Relaxed point defects in CuIO2Ba2 (R-3m)

Each is one defect in a periodic cell, named by the atoms that it adds and removes. Nearby atoms may have rearranged, and its site needn't be the most stable one. Unless it was free, the lattice is the bulk crystal's, which may come from another functional.

One I vacancy (Ba16Cu8I7O16, charge +1), loosely relaxed in r2SCAN+rVV10:
47
Lattice="-8.6545 -7.495 0 8.6545 -7.495 0 2.1636 -6.2458 10.1158" pbc="T T T"
Cu -4.313 -7.523 0.023
Cu -0.022 -7.494 0.013
Cu 4.325 -7.497 0.016
O 2.185 -11.268 1.735
O -2.167 -3.73 1.732
O 0.013 -14.997 1.783
O -2.163 -11.24 1.792
O -4.304 -7.521 1.815
O -0.026 -7.516 1.806
O 4.32 -7.502 1.804
O 2.132 -3.773 1.774
Ba -2.157 -13.752 2.438
Ba -4.363 -10.035 2.381
Ba 0.034 -10.031 2.38
Ba -2.168 -6.207 2.399
Ba 2.175 -13.757 2.461
Ba 4.324 -9.996 2.466
Ba 2.155 -6.266 2.458
Ba -0.006 -2.497 2.47
I -4.287 -12.418 5.041
I -0.045 -12.411 5.043
I 2.071 -8.749 5.047
I 2.261 -16.248 5.072
I 4.378 -12.573 5.074
I 6.488 -8.751 5.052
I -0.038 -5.076 5.063
Ba 2.174 -18.724 7.648
Ba 0.003 -15.001 7.639
Ba 2.157 -11.238 7.637
Ba 4.328 -7.504 7.634
Ba 4.301 -14.96 7.72
Ba -2.154 -11.293 7.701
Ba 6.492 -11.241 7.667
Ba 0.033 -7.455 7.72
O 0.011 -17.489 8.326
O 4.36 -17.475 8.272
O 2.147 -13.728 8.343
O 6.492 -13.75 8.337
O -0.018 -9.972 8.268
O 4.315 -9.995 8.313
O 2.191 -6.226 8.322
O -2.16 -13.768 8.351
Cu 0.006 -17.49 10.114
Cu 4.357 -17.5 10.064
Cu -6.468 -13.732 10.11
Cu -0.011 -9.969 10.06
Cu 4.297 -10.007 10.101

One Ba vacancy (Ba15Cu8I8O16, charge -2), loosely relaxed in r2SCAN+rVV10:
47
Lattice="-8.6545 -7.495 0 8.6545 -7.495 0 2.1636 -6.2458 10.1158" pbc="T T T"
Cu 2.182 -11.236 0.003
Cu -2.151 -3.719 -0.001
Cu 2.147 -3.738 0.005
Cu -2.173 -11.517 0.095
Cu -4.523 -7.362 0.099
Cu 0.195 -7.365 0.099
O 0.001 -15.005 1.739
O 2.172 -11.26 1.796
O 4.329 -7.503 1.758
O 2.151 -3.754 1.798
O -2.157 -3.738 1.79
O -2.183 -11.252 1.878
O -4.322 -7.491 1.885
O -0.012 -7.508 1.885
Ba -4.336 -9.985 2.429
Ba -0.012 -10.014 2.408
Ba 4.328 -9.992 2.423
Ba -2.162 -6.249 2.411
Ba 2.178 -6.246 2.427
Ba 0.005 -2.491 2.445
Ba -2.155 -13.776 2.456
Ba 2.137 -13.752 2.471
I -4.318 -12.493 5
I 4.315 -12.491 4.988
I 6.52 -8.763 5.04
I -2.143 -8.718 5.014
I 2.153 -8.729 5.003
I 0.006 -5.006 5.02
I 2.123 -16.253 5.06
I -0.004 -12.522 5.057
Ba 2.211 -18.749 7.627
Ba 4.288 -14.995 7.576
Ba 6.448 -11.259 7.628
Ba -2.137 -11.209 7.599
Ba 2.149 -11.21 7.595
Ba 0.005 -7.455 7.632
Ba 4.377 -7.503 7.576
O 4.355 -17.458 8.334
O 6.478 -13.792 8.288
O 4.308 -9.964 8.337
O 0.009 -9.933 8.333
O 2.191 -6.294 8.27
O 0.002 -18.102 8.485
O -2.618 -13.439 8.486
O 2.643 -13.426 8.492
Cu 6.486 -13.773 10.079
Cu 2.186 -6.281 10.061

One interstitial O atom (Ba16Cu8I8O17, charge -2), relaxed in r2SCAN+rVV10:
49
Lattice="-8.6545 -7.495 0 8.6545 -7.495 0 2.1636 -6.2458 10.1158" pbc="T T T"
Cu -2.174 -11.538 0.08
Cu -4.617 -7.289 0.085
Cu 0.278 -7.298 0.078
O -2.169 -8.719 0.786
O -0.035 -15.12 1.744
O 2.065 -11.16 1.729
O -2.146 -3.79 1.725
O 2.261 -3.653 1.704
O 4.365 -7.636 1.767
O -2.177 -11.575 1.877
O -4.639 -7.252 1.881
O 0.305 -7.268 1.875
Ba -4.135 -9.823 2.222
Ba -0.208 -9.84 2.215
Ba -2.163 -6.437 2.206
Ba 4.305 -10.104 2.427
Ba 0.045 -2.59 2.438
Ba 1.941 -13.629 2.532
Ba 2.376 -6.128 2.478
Ba -2.158 -13.926 2.561
I 4.363 -12.524 5
I 2.145 -8.753 4.979
I -2.162 -8.723 5.014
I -0.022 -5.053 5.017
I 2.107 -16.227 5.08
I -4.289 -12.403 5.063
I 6.542 -8.82 5.14
I -0.069 -12.503 5.174
Ba 2.135 -18.746 7.632
Ba 4.304 -14.969 7.603
Ba 2.198 -11.231 7.602
Ba 0.006 -7.506 7.606
Ba 4.333 -7.46 7.596
Ba 6.501 -11.288 7.668
Ba -2.188 -11.207 7.677
O 4.358 -9.959 8.249
O 4.279 -17.453 8.273
O 6.499 -13.801 8.302
O 0.027 -9.988 8.271
O 2.15 -6.265 8.278
O -0.014 -17.628 8.401
Ba -0.008 -14.967 8.397
O -2.309 -13.635 8.41
O 2.296 -13.638 8.403
Cu 4.376 -9.936 10.039
Cu 4.267 -17.436 10.063
Cu 6.513 -13.844 10.095
Cu 0.027 -9.997 10.06
Cu 2.138 -6.32 10.072

One interstitial I atom (Ba16Cu8I9O16, charge -1), loosely relaxed in r2SCAN+rVV10:
49
Lattice="-8.6545 -7.495 0 8.6545 -7.495 0 2.1636 -6.2458 10.1158" pbc="T T T"
Cu -2.164 -11.489 0.006
Cu 2.125 -11.208 0.004
Cu 4.345 -7.56 0.006
Cu -4.544 -7.34 0.009
Cu 0.204 -7.332 0.005
Cu -2.158 -3.746 0
Cu 2.195 -3.719 -0.001
Cu -0.023 -0.055 0.004
I -2.17 -8.729 0.386
O -0.026 -15.088 1.792
O -2.158 -11.489 1.837
O 2.112 -11.194 1.793
O 4.342 -7.594 1.793
O -4.546 -7.342 1.842
O 0.207 -7.326 1.839
O -2.167 -3.762 1.789
O 2.205 -3.697 1.788
Ba 4.305 -10.05 2.446
Ba -2.169 -13.857 2.497
Ba 2.041 -13.694 2.472
Ba -4.322 -9.981 2.487
Ba 0.003 -9.954 2.482
Ba -2.169 -6.223 2.495
Ba 2.282 -6.194 2.478
Ba 0.013 -2.552 2.45
I 2.19 -16.265 5.034
I -4.288 -12.471 5.098
I 4.299 -12.492 5.078
I -0.041 -12.396 5.068
I 6.435 -8.835 5.06
I -2.164 -8.726 5.072
I 2.179 -8.725 5.075
I 0.014 -5.006 5.073
Ba -0.004 -14.974 7.403
Ba 2.154 -18.753 7.692
Ba 4.319 -14.963 7.684
Ba 6.504 -11.275 7.7
Ba -2.189 -11.212 7.707
Ba 2.193 -11.216 7.679
Ba 0.007 -7.501 7.661
Ba 4.328 -7.472 7.685
O -0.002 -17.558 8.289
O 4.295 -17.459 8.333
O 6.51 -13.776 8.332
O -2.23 -13.677 8.293
O 2.214 -13.679 8.29
O 0.011 -9.984 8.33
O 4.36 -9.974 8.328
O 2.147 -6.262 8.33

One interstitial Ba atom (Ba17Cu8I8O16, charge +2), loosely relaxed in r2SCAN+rVV10:
49
Lattice="-8.6545 -7.495 0 8.6545 -7.495 0 2.1636 -6.2458 10.1158" pbc="T T T"
Cu 0.033 -14.932 0.046
Cu 2.157 -11.269 0.004
Cu 0.259 -7.31 0
Cu -2.178 -3.777 0.045
Cu 2.162 -3.805 0.071
Ba -2.129 -8.721 0.215
O -2.102 -11.091 1.714
O -4.169 -7.601 1.743
O 0.014 -14.949 1.838
O 2.161 -11.292 1.795
O -0.133 -7.526 1.753
O 4.301 -7.431 1.788
O -2.179 -3.749 1.833
O 2.159 -3.805 1.863
Ba -2.167 -13.724 2.444
Ba 4.303 -9.959 2.376
Ba -0.009 -2.481 2.432
Ba 2.207 -13.77 2.467
Ba -4.394 -10.133 2.642
Ba 0.163 -10.018 2.646
Ba 2.142 -6.274 2.551
Ba -2.177 -6.095 2.751
I 6.341 -8.825 4.948
I 2.267 -16.296 5.006
I -0.005 -12.405 4.996
I -4.302 -12.568 5.129
I 4.227 -12.45 5.121
I -2.151 -8.754 5.11
I 0.044 -4.936 5.137
I 2.182 -8.725 5.151
Ba -0.047 -15.025 7.043
Ba 2.194 -18.727 7.675
Ba 4.31 -14.981 7.669
Ba -2.149 -11.241 7.685
Ba 2.126 -11.236 7.713
Ba 6.453 -11.219 7.658
Ba -0.003 -7.464 7.732
Ba 4.314 -7.529 7.718
O 4.347 -17.477 8.334
O -0.003 -17.319 8.332
O 6.448 -13.699 8.327
O -2.031 -13.84 8.358
O 1.98 -13.839 8.378
O -0.015 -9.986 8.374
O 4.299 -10.02 8.399
O 2.192 -6.215 8.377
Cu 0.022 -17.77 10.074
Cu 6.439 -13.664 10.114
Cu -2.407 -13.625 10.108

One interstitial Cu atom (Ba16Cu9I8O16, charge +1), loosely relaxed in r2SCAN+rVV10:
49
Lattice="-8.6545 -7.495 0 8.6545 -7.495 0 2.1636 -6.2458 10.1158" pbc="T T T"
Cu 0.017 -14.93 0.001
Cu 2.222 -11.291 0
Cu 4.301 -7.414 0.008
Cu -2.167 -8.762 1.115
O -2.154 -10.845 1.729
O -3.944 -7.754 1.731
O -0.392 -7.74 1.723
O 0.019 -14.883 1.792
O 2.267 -11.355 1.79
O 4.294 -7.378 1.8
O 2.052 -3.86 1.785
O -2.175 -3.68 1.785
Ba 2.303 -13.838 2.356
Ba -2.165 -13.619 2.362
Ba 4.341 -9.923 2.433
Ba 2.012 -6.338 2.368
Ba -0.028 -2.435 2.432
Ba -4.482 -10.139 2.612
Ba 0.164 -10.114 2.612
Ba -2.171 -6.09 2.646
I 0.017 -12.567 5.021
I 6.47 -8.694 5.004
I 2.158 -16.203 5.076
I -4.348 -12.592 5.056
I 4.252 -12.446 5.069
I -2.165 -8.755 5.072
I 2.185 -8.704 5.1
I 0.058 -4.954 5.071
Ba -0.009 -14.993 7.546
Ba -2.155 -11.244 7.622
Ba 6.488 -11.216 7.617
Ba 2.191 -18.72 7.656
Ba 4.337 -14.981 7.66
Ba 2.137 -11.235 7.668
Ba -0.011 -7.47 7.674
Ba 4.33 -7.502 7.684
O 0.009 -17.482 8.284
O 4.353 -17.479 8.332
O -2.159 -13.74 8.294
O 2.152 -13.745 8.285
O 6.482 -13.697 8.34
O -0.018 -9.98 8.324
O 4.319 -10.003 8.327
O 2.173 -6.227 8.335
Cu 1.937 -13.88 10.048
Cu 0.012 -17.248 10.051
Cu -1.947 -13.883 10.057
Cu -0.018 -9.968 10.11
Cu 4.277 -10.049 10.111

O in place of one I atom (Ba16Cu8I7O17, charge -1), loosely relaxed in r2SCAN+rVV10:
48
Lattice="-8.6545 -7.495 0 8.6545 -7.495 0 2.1636 -6.2458 10.1158" pbc="T T T"
Cu 2.157 -11.224 0.013
Cu 2.19 -3.743 0.037
O 0.13 -7.421 1.745
O -0.031 -15.036 1.777
O -2.169 -11.375 1.761
O 2.167 -11.251 1.792
O 4.355 -7.543 1.766
O -4.445 -7.414 1.767
O -2.166 -3.756 1.779
O 2.164 -3.76 1.816
Ba -2.166 -13.789 2.491
Ba 2.095 -13.708 2.471
Ba 4.319 -10.049 2.451
Ba 2.231 -6.221 2.476
Ba 0.005 -2.556 2.456
Ba -2.154 -6.478 2.649
Ba -4.115 -9.855 2.671
Ba -0.219 -9.855 2.66
O -2.161 -8.733 3.743
I 2.148 -16.23 5.095
I -4.309 -12.472 5.102
I -0.015 -12.458 5.115
I 4.317 -12.489 5.095
I 6.484 -8.772 5.098
I 2.178 -8.739 5.1
I 0.014 -5.021 5.103
Ba 4.325 -14.99 7.621
Ba 0.002 -7.503 7.632
Ba 2.165 -18.73 7.709
Ba 0 -14.976 7.715
Ba -2.174 -11.222 7.676
Ba 2.179 -11.228 7.729
Ba 6.494 -11.247 7.7
Ba 4.339 -7.487 7.712
O -0.002 -17.482 8.31
O 4.324 -17.456 8.323
O 2.198 -13.751 8.294
O 6.494 -13.774 8.299
O -2.162 -13.692 8.316
O -0.013 -9.976 8.308
O 2.132 -6.264 8.317
O 4.355 -9.98 8.352
Cu -0.006 -17.555 10.106
Cu 6.509 -13.784 10.096
Cu -2.222 -13.672 10.112
Cu 2.253 -13.71 10.09
Cu -0.009 -9.992 10.112
Cu 2.128 -6.279 10.108

I in place of one O atom (Ba16Cu8I9O15, charge +1), relaxed in r2SCAN+rVV10:
48
Lattice="-8.6545 -7.495 0 8.6545 -7.495 0 2.1636 -6.2458 10.1158" pbc="T T T"
Cu 2.221 -11.172 0.002
Cu -2.219 -11.115 0.028
Cu 4.362 -7.472 0.002
Cu -2.176 -3.885 0.002
Cu 2.144 -3.814 0.002
I 0.045 -14.996 1.792
O -2.292 -11.079 1.813
O 2.283 -11.095 1.79
O 0.007 -7.572 1.754
O -4.352 -7.423 1.75
O 4.34 -7.435 1.792
O -2.191 -3.932 1.793
O 2.155 -3.908 1.792
Ba 0.004 -10.033 2.427
Ba -4.49 -9.889 2.411
Ba 4.465 -9.902 2.423
Ba -2.13 -6.407 2.451
Ba 2.131 -6.383 2.467
Ba -2.586 -13.383 2.723
Ba -0.021 -3.086 2.704
Ba 2.639 -13.357 2.766
I 2.18 -8.859 4.995
I -2.222 -8.831 5.023
I 6.576 -8.712 5.039
I 2.13 -16.164 5.061
I -0.009 -12.467 5.065
I -4.549 -12.348 5.129
I 4.582 -12.36 5.208
I -0.026 -5.211 5.202
Ba 4.369 -7.551 7.485
Ba 2.128 -18.63 7.643
Ba -0.065 -7.63 7.595
Ba 4.353 -14.976 7.655
Ba -0.003 -14.919 7.673
Ba -2.21 -11.259 7.653
Ba 2.184 -11.245 7.657
Ba 6.541 -11.22 7.786
O 2.139 -6.265 7.856
O 4.314 -17.465 8.335
O 6.533 -13.757 8.337
O -2.22 -13.746 8.29
O 2.199 -13.728 8.3
O -0.016 -10.088 8.334
O 4.334 -9.98 8.336
O 0.01 -17.394 8.361
Cu 2.18 -6.28 9.602
Cu 2.188 -13.767 10.083
Cu -2.217 -13.698 10.075

Ba in place of one Cu atom (Ba17Cu7I8O16, charge +1), relaxed in r2SCAN+rVV10:
48
Lattice="-8.6545 -7.495 0 8.6545 -7.495 0 2.1636 -6.2458 10.1158" pbc="T T T"
Cu -4.352 -7.496 0.006
Cu -0.043 -7.518 0.005
Cu 4.331 -7.535 0.008
Cu -2.19 -3.739 -0.001
Cu 2.065 -11.347 0.083
O 2.147 -3.691 1.719
O -2.184 -11.297 1.774
O -0.046 -7.502 1.79
O 4.328 -7.525 1.794
O -4.491 -7.424 1.789
O -2.175 -3.735 1.787
O 2.109 -11.344 1.866
O 0.153 -14.912 1.982
Ba -4.34 -9.983 2.403
Ba 4.308 -10.011 2.448
Ba -2.21 -6.24 2.423
Ba 2.147 -6.228 2.385
Ba -2.124 -13.796 2.476
Ba -0.063 -10.007 2.454
Ba -0.005 -2.47 2.465
Ba 2.23 -13.643 3.036
I -4.321 -12.449 4.937
I 2.058 -8.827 4.954
I 6.585 -8.844 5.019
I -0.084 -5.045 4.962
I 2.167 -16.276 5.125
I -2.23 -8.733 5.077
I -0.136 -12.437 5.172
I 4.455 -12.425 5.226
Ba 4.321 -7.604 7.218
Ba 2.042 -18.751 7.392
Ba 0.017 -7.497 7.615
Ba -0.064 -14.982 7.714
Ba 2.125 -11.257 7.697
Ba -2.217 -11.22 7.679
Ba 4.301 -15.065 7.756
Ba 6.482 -11.257 7.762
O 2.225 -6.276 8.085
O 0.01 -17.492 8.317
O -2.353 -13.761 8.338
O 2.137 -13.774 8.333
O 6.481 -13.781 8.339
O -0.041 -9.991 8.328
O 4.287 -9.933 8.264
O 4.182 -17.664 8.412
Ba -5.189 -13.199 10.043
Cu 4.287 -9.877 10.049
Cu 0.026 -17.529 10.106

Cu in place of one Ba atom (Ba15Cu9I8O16, charge -1), relaxed in r2SCAN+rVV10:
48
Lattice="-8.6545 -7.495 0 8.6545 -7.495 0 2.1636 -6.2458 10.1158" pbc="T T T"
Cu -2.283 -11.132 0.004
Cu -4.256 -7.662 0.006
Cu -2.2 -3.776 0.004
Cu 0.201 -7.427 0.113
O -0.016 -14.997 1.705
O -2.194 -11.266 1.788
O 2.176 -11.276 1.764
O -4.326 -7.518 1.791
O 4.317 -7.502 1.774
O -2.162 -3.77 1.793
O 2.139 -3.74 1.784
O -0.014 -7.523 1.903
Ba 2.155 -13.777 2.43
Ba -0.007 -10.036 2.416
Ba 4.326 -10.006 2.431
Ba -2.163 -13.752 2.451
Ba -4.353 -10.006 2.488
Ba -2.165 -6.278 2.455
Ba 2.163 -6.241 2.456
Ba -0.019 -2.481 2.454
I -0.009 -12.558 5.017
I 4.318 -12.518 5.026
I 2.158 -8.754 5.024
I 6.478 -8.742 5.042
I 2.125 -16.209 5.063
I -4.38 -12.477 5.076
I -2.123 -8.822 5.061
I -0.018 -4.985 5.08
Ba 4.374 -15.07 7.635
Ba 2.095 -11.311 7.613
Ba 4.307 -7.49 7.63
Ba 2.04 -18.564 7.69
Ba -2.109 -11.45 7.676
Ba 6.384 -11.211 7.651
Ba 0.014 -7.512 7.652
O 2.146 -6.129 8.244
O 4.366 -17.641 8.304
O -0.186 -17.242 8.324
O -2.011 -14.023 8.325
O 6.548 -13.731 8.307
O -0.084 -10.023 8.333
O 4.217 -9.952 8.314
Cu -1.009 -15.581 8.399
O 2.683 -13.525 8.505
Cu 2.146 -6.194 10.032
Cu 4.354 -17.584 10.092
Cu 6.515 -13.741 10.099
Cu 4.265 -9.956 10.109
